Relaxed structures: P42/mnm ZnF2(110) on R-3m SrCN2(01-12)

3 cells of ZnF2(110) on 3 of SrCN2(01-12), with [1-10] along [20-2-1]; the film is strained by +3.2% and +2.2% in the plane and −1.5% along its normal. The learned potential PET-MAD placed the film on the substrate, for up to three pairs of terminations. DFT then relaxed up to 6 Å on each side of the interface, with the rest of the substrate held and the rest of the film rigid, and the same atoms of each slab alone.

The interface (18 C, 72 F, 36 N, 18 Sr and 36 Zn atoms), relaxed in r2SCAN+rVV10:
180
Lattice="3.9522 5.533 0 -7.9044 5.533 0 0 0 50.4" pbc="T T F"
N 0.002 2.302 7.031
N -3.95 7.835 7.031
N 0.002 7.835 7.031
C 0.003 1.136 7.384
Sr -1.973 3.843 7.428
Sr 1.979 3.843 7.428
C -3.95 6.669 7.384
C 0.003 6.669 7.384
Sr -1.973 9.376 7.428
N -3.949 5.491 7.767
N 0.003 5.491 7.767
N -3.949 11.024 7.767
N -1.977 3.756 9.991
N 1.975 3.756 9.991
N -1.977 9.289 9.991
Sr -3.952 5.396 10.428
Sr 0.001 5.396 10.428
Sr -3.952 10.929 10.428
C -1.977 2.625 10.467
C -5.929 8.158 10.467
C -1.977 8.158 10.467
N -1.977 1.496 10.947
N -5.929 7.029 10.947
N -1.977 7.029 10.947
N -3.952 5.188 13.06
N 0 5.188 13.06
N -3.952 10.721 13.06
C -3.952 4.065 13.569
C 0 4.065 13.569
Sr -5.928 6.832 13.569
Sr -1.976 6.832 13.569
Sr 1.976 6.832 13.569
C -3.952 9.598 13.569
N -3.952 2.942 14.077
N 0 2.942 14.077
N -3.952 8.475 14.077
N -5.928 6.599 16.178
N -1.976 6.599 16.178
N 1.976 6.599 16.178
Sr 0 2.71 16.687
C -5.928 5.476 16.687
C -1.976 5.476 16.687
C 1.976 5.476 16.687
Sr -3.952 8.243 16.687
Sr 0 8.243 16.687
N -5.928 4.354 17.195
N -1.976 4.354 17.195
N 1.976 4.354 17.195
N -0.007 2.422 19.257
N -3.884 8.04 19.272
N -0.063 8.041 19.298
C 0.02 6.876 19.683
C -0.047 1.308 19.771
Sr 1.986 4.008 19.831
Sr -1.972 4.11 19.788
Sr -5.937 4.198 19.812
C -3.923 6.917 19.769
N 0.088 5.722 20.102
N -0.068 0.2 20.307
N -3.964 5.802 20.283
N -1.957 2.252 22.148
C -1.91 3.455 22.375
N -1.866 4.682 22.44
N -5.855 8.265 22.392
N -5.981 4.272 22.505
Sr 0.037 6.295 22.647
Sr 0.079 0.829 22.848
Sr -3.981 6.108 22.884
C 1.947 3.744 23.061
C -1.937 8.764 23.125
N 1.87 4.837 23.666
N -1.865 7.654 23.692
F -0.471 2.509 24.619
F -5.922 6.274 24.641
F -3.533 4.427 24.652
F 0.808 7.273 25.421
F -0.794 5.225 25.5
Zn -1.974 3.499 25.574
Zn 1.375 5.229 25.579
Zn -1.373 7.263 25.597
F 3.56 5.438 25.792
F -3.562 7.049 25.81
Zn 0.688 1.683 26
F 1.964 3.259 26.018
Zn -4.666 5.285 26.026
Zn -3.96 9.01 25.988
F -1.984 9.244 26.032
F -0.748 2.62 27.091
F -3.208 4.35 27.1
F -5.943 6.254 27.201
F 1.314 5.363 27.648
F -1.3 7.154 27.652
F -3.955 9.019 27.922
Zn 0.005 6.254 28.966
F -0.139 0.57 29.057
F -2.766 2.381 29.093
Zn -0.683 2.576 29.063
F 1.407 2.75 29.062
F -5.36 4.233 29.064
Zn -3.266 4.403 29.067
Zn 2.596 4.434 29.072
F -1.18 4.597 29.087
Zn -5.928 6.259 29.131
F -3.812 6.411 29.056
Zn -2.593 8.08 29.075
F 1.32 5.334 30.336
F -1.315 7.178 30.336
F -3.95 9.023 30.336
F -0.656 2.57 31.049
F -3.291 4.414 31.049
F -5.925 6.258 31.049
Zn 0.66 1.645 32.324
F 1.864 3.321 32.32
Zn -1.975 3.49 32.324
F -0.771 5.165 32.32
Zn -4.61 5.334 32.324
Zn 1.319 5.334 32.323
F 3.408 5.504 32.322
F -3.405 7.009 32.32
Zn -1.316 7.178 32.323
F 0.774 7.348 32.322
Zn -3.951 9.022 32.323
F -1.861 9.192 32.322
F -0.656 2.567 33.599
F -3.291 4.412 33.599
F -5.926 6.256 33.599
F 1.32 5.336 34.312
F -1.314 7.18 34.312
F -3.949 9.025 34.312
F -0.112 0.554 35.583
F -2.747 2.398 35.583
Zn -0.658 2.567 35.586
F 1.432 2.737 35.585
F -5.381 4.243 35.583
Zn -3.292 4.412 35.586
Zn 2.636 4.412 35.587
F -1.202 4.582 35.585
Zn -5.927 6.256 35.586
Zn 0.001 6.256 35.587
F -3.837 6.426 35.585
Zn -2.634 8.101 35.587
F 1.32 5.334 36.862
F -1.315 7.178 36.862
F -3.95 9.023 36.862
F -0.656 2.57 37.575
F -3.291 4.414 37.575
F -5.925 6.258 37.575
Zn 0.661 1.644 38.812
F 1.858 3.318 38.843
Zn -1.974 3.489 38.812
F -0.777 5.162 38.843
Zn -4.609 5.333 38.812
F 3.418 5.506 38.838
F -3.412 7.006 38.843
F 0.783 7.351 38.838
F -1.852 9.195 38.838
Zn 1.32 5.335 38.878
Zn -1.315 7.179 38.878
Zn -3.95 9.023 38.878
F -0.654 2.568 40.096
F -3.289 4.412 40.096
F -5.924 6.257 40.096
F 1.323 5.341 40.852
F -1.312 7.185 40.852
F -3.946 9.03 40.852
Zn -0.653 2.572 42.055
Zn -3.288 4.416 42.055
Zn -5.922 6.261 42.055
F -0.059 0.645 42.246
F -2.694 2.489 42.246
F 1.388 2.654 42.245
F -5.329 4.333 42.246
F -1.246 4.498 42.245
F -3.881 6.343 42.245
Zn 2.643 4.411 42.264
Zn 0.008 6.255 42.264
Zn -2.626 8.1 42.264
F 1.326 5.333 43.36
F -1.309 7.177 43.36
F -3.944 9.022 43.36

The strained slab of P42/mnm ZnF2(110) alone (72 F and 36 Zn atoms), relaxed in r2SCAN+rVV10:
108
Lattice="3.9522 5.533 0 -7.9044 5.533 0 0 0 32" pbc="T T F"
F -0.647 2.57 6.609
F -3.283 4.415 6.609
F -5.918 6.257 6.609
Zn 0.669 1.647 7.697
F 1.92 3.406 7.717
Zn -1.966 3.491 7.697
Zn -4.601 5.336 7.697
F -0.714 5.251 7.716
F 3.369 5.422 7.716
F -3.349 7.094 7.716
F 0.734 7.266 7.716
F -1.901 9.111 7.716
Zn 1.327 5.336 7.913
Zn -1.308 7.181 7.913
Zn -3.942 9.024 7.913
F -0.651 2.57 9.11
F -3.285 4.415 9.111
F -5.921 6.259 9.111
F 1.326 5.336 9.861
F -1.309 7.181 9.861
F -3.944 9.025 9.861
F -0.116 0.551 11.117
F -2.751 2.395 11.115
Zn -0.652 2.569 11.081
F 1.447 2.743 11.116
F -5.385 4.239 11.118
Zn -3.286 4.414 11.082
Zn 2.642 4.413 11.149
F -1.188 4.588 11.115
Zn -5.921 6.258 11.082
Zn 0.007 6.258 11.149
F -3.823 6.433 11.117
Zn -2.627 8.102 11.149
F 1.324 5.335 12.381
F -1.311 7.179 12.381
F -3.946 9.023 12.381
F -0.651 2.571 13.094
F -3.286 4.415 13.094
F -5.921 6.259 13.094
Zn 0.664 1.646 14.369
F 1.869 3.322 14.365
Zn -1.971 3.491 14.369
F -0.766 5.166 14.365
Zn -4.606 5.335 14.369
Zn 1.323 5.335 14.368
F 3.413 5.505 14.367
F -3.401 7.01 14.365
Zn -1.312 7.179 14.368
F 0.778 7.349 14.367
Zn -3.947 9.023 14.368
F -1.857 9.193 14.367
F -0.652 2.568 15.644
F -3.287 4.413 15.644
F -5.922 6.257 15.644
F 1.325 5.337 16.357
F -1.31 7.181 16.357
F -3.945 9.026 16.357
F -0.107 0.555 17.629
F -2.742 2.399 17.629
Zn -0.653 2.568 17.631
F 1.437 2.738 17.631
F -5.377 4.244 17.629
Zn -3.288 4.412 17.631
Zn 2.64 4.413 17.632
F -1.198 4.582 17.631
Zn -5.923 6.257 17.631
Zn 0.005 6.257 17.632
F -3.833 6.427 17.631
Zn -2.63 8.102 17.632
F 1.324 5.335 18.907
F -1.311 7.179 18.907
F -3.946 9.023 18.907
F -0.651 2.571 19.62
F -3.286 4.415 19.62
F -5.921 6.259 19.62
Zn 0.665 1.645 20.857
F 1.862 3.319 20.888
Zn -1.969 3.49 20.857
F -0.772 5.163 20.888
Zn -4.604 5.334 20.857
Zn 1.324 5.336 20.923
F 3.422 5.507 20.883
F -3.407 7.007 20.888
Zn -1.311 7.18 20.923
F 0.787 7.352 20.883
Zn -3.946 9.024 20.923
F -1.848 9.196 20.883
F -0.65 2.569 22.142
F -3.284 4.413 22.142
F -5.919 6.258 22.142
F 1.328 5.342 22.897
F -1.307 7.186 22.897
F -3.942 9.031 22.897
Zn -0.648 2.573 24.1
Zn -3.283 4.417 24.1
Zn -5.918 6.262 24.1
F -0.055 0.645 24.291
F -2.69 2.49 24.291
F 1.393 2.655 24.29
F -5.324 4.334 24.291
Zn 2.648 4.412 24.31
F -1.242 4.499 24.29
F -3.877 6.343 24.29
Zn 0.013 6.256 24.31
Zn -2.622 8.101 24.31
F 1.33 5.334 25.405
F -1.304 7.178 25.405
F -3.939 9.023 25.405
